Relaxed point defects in KLaTiO4 (P4/nmm)

Each is one defect in a periodic cell, named by the atoms that it adds and removes. Nearby atoms may have rearranged, and its site needn't be the most stable one. Unless it was free, the lattice is the bulk crystal's, which may come from another functional.

One interstitial He atom (HeK10La10O40Ti10), relaxed in r2SCAN with the lattice free:
71
Lattice="7.6775 -3.8388 0 11.5163 3.8388 0 15.3551 -7.6776 13.5487" pbc="T T T"
O 8.647 -2.878 0.913
O 12.471 -2.876 0.911
O 8.645 0.982 0.911
O 12.469 0.984 0.913
O 16.316 0.973 0.917
La 18.243 -0.952 1.406
La 2.873 -0.942 1.407
La 6.713 -0.95 1.405
La 10.558 -0.947 1.404
La 14.403 -0.944 1.405
O 8.635 -0.945 3.047
O 12.481 -0.948 3.047
O 12.475 -4.783 3.07
O 6.718 -2.866 3.061
O 10.559 -2.862 3.072
O 14.397 -2.866 3.055
O 18.234 -2.87 3.072
O 16.319 -0.949 3.07
O 20.155 -0.947 3.083
O 14.398 0.973 3.061
Ti 8.638 -2.86 3.485
Ti 12.481 -2.86 3.479
Ti 16.312 -2.873 3.479
Ti 20.155 -2.872 3.485
Ti 16.316 0.973 3.475
O 12.488 -2.854 5.219
O 16.306 -2.879 5.219
O 20.159 -2.902 5.219
O 23.994 -2.866 5.217
O 8.634 -2.83 5.219
K 10.61 -4.78 5.431
K 18.184 -0.952 5.431
K 14.392 -4.786 5.499
K 18.236 -4.786 5.502
K 14.402 -0.947 5.499
He 20.155 -0.947 6.759
K 20.155 -6.7 8.018
K 16.316 -2.871 8.018
K 23.994 -2.866 8.016
K 16.311 -6.653 8.086
K 20.16 -2.918 8.086
O 10.594 -4.781 8.299
O 14.384 -4.775 8.298
O 18.236 -4.786 8.3
O 22.087 -4.796 8.298
O 25.877 -4.79 8.299
Ti 18.241 -8.624 10.032
Ti 14.39 -4.782 10.039
Ti 18.236 -4.786 10.042
Ti 22.081 -4.789 10.039
Ti 25.907 -4.786 10.032
O 14.393 -6.704 10.445
O 16.314 -4.788 10.447
O 20.157 -4.783 10.447
O 27.832 -4.786 10.435
O 22.079 -2.868 10.445
O 20.157 -8.621 10.47
O 18.235 -6.704 10.456
O 22.074 -6.705 10.462
O 25.913 -6.706 10.456
O 23.992 -4.789 10.47
La 16.311 -6.712 12.111
La 20.152 -6.698 12.112
La 23.996 -6.712 12.112
La 27.838 -6.698 12.111
La 31.671 -6.705 12.113
O 18.224 -8.633 12.604
O 22.084 -8.631 12.606
O 25.913 -8.624 12.6
O 22.065 -4.779 12.606
O 25.925 -4.777 12.604
